Relaxed structures: In0.6875Ga0.3125As0.5625P0.4375/In0.3125Al0.6875As on InP(001)

Each layer is strained to the substrate's lattice, and an alloy is one quasirandom cell.

A superlattice of the two layers (Al15As39Ga6In27P9), relaxed in r2SCAN:
96
Lattice="8.3226 0 0 0 8.3226 0 0 0 34.6002" pbc="T T T"
In 4.156 8.272 0.713
In 8.317 8.256 0.722
In 0.036 4.223 0.82
In 4.124 4.213 0.813
P 2.084 4.212 2.304
As 6.22 8.193 2.296
As 2.09 8.274 2.258
As 6.236 4.283 2.36
In 2.105 2.109 3.698
In 6.224 2.053 3.732
In 2.138 6.217 3.844
Ga 6.178 6.262 3.828
As 0.015 1.991 5.224
As 8.214 6.323 5.215
As 4.154 2.09 5.293
P 4.269 6.227 5.283
Ga 0.018 0.003 6.62
Ga 4.202 4.19 6.618
Ga 4.152 8.284 6.563
In 8.287 4.149 6.669
P 2.104 8.303 7.827
As 6.222 0.09 7.945
P 2.204 4.175 7.912
P 6.121 4.067 8.027
In 2.144 2.055 9.33
In 2.143 6.263 9.34
Ga 6.16 2.109 9.375
In 6.183 6.217 9.388
P 4.257 2.068 10.782
As 8.217 2.083 10.75
As 0.015 6.237 10.83
P 4.148 6.247 10.863
In 4.207 0.011 12.276
In 4.159 4.143 12.27
In 8.265 0.007 12.362
In 0.006 4.148 12.361
As 2.111 0.028 13.801
P 2.111 4.131 13.755
As 6.211 4.25 13.889
As 6.193 8.216 13.96
In 2.151 6.179 15.247
In 2.121 2.142 15.308
In 6.205 2.098 15.366
Ga 6.164 6.201 15.38
As 8.264 6.225 16.663
As 0.021 2.09 16.823
P 4.214 6.128 16.78
As 4.143 2.19 16.944
In 4.142 8.236 18.245
In 0.019 4.21 18.306
Al 4.156 4.25 18.269
In 0.031 8.271 18.272
As 6.14 4.281 19.705
As 2.193 4.201 19.788
As 6.24 8.222 19.77
As 2.094 8.305 19.87
Al 2.107 2.106 21.15
In 6.22 2.105 21.156
Al 2.098 6.234 21.196
Al 6.23 6.235 21.158
As 4.184 6.247 22.533
As 8.305 6.234 22.508
As 0.1 2.093 22.588
As 4.062 2.085 22.631
Al 4.166 4.193 23.903
Al 8.319 4.187 23.894
Al 4.165 8.299 23.905
Al 8.32 8.3 23.897
As 2.08 4.272 25.193
As 2.09 8.219 25.214
As 6.231 0.007 25.278
As 6.243 4.16 25.258
In 2.101 2.095 26.64
Al 6.224 2.096 26.64
Al 2.095 6.233 26.635
Al 6.225 6.232 26.629
As 0.008 6.247 27.916
As 8.222 2.076 28.031
As 4.15 6.15 28.005
As 4.264 2.176 28.118
In 0.009 4.196 29.522
Al 4.159 4.194 29.515
In 0.003 8.287 29.539
In 4.159 8.293 29.533
As 6.144 4.28 30.943
As 2.18 4.152 31.007
As 2.082 0.015 31.121
As 6.242 8.22 31.078
Al 2.092 2.11 32.441
In 6.235 2.128 32.428
Al 2.096 6.217 32.383
Al 6.226 6.207 32.429
As 0.011 6.197 33.707
As 4.148 6.211 33.734
As 0.094 2.115 33.872
As 4.069 2.109 33.878
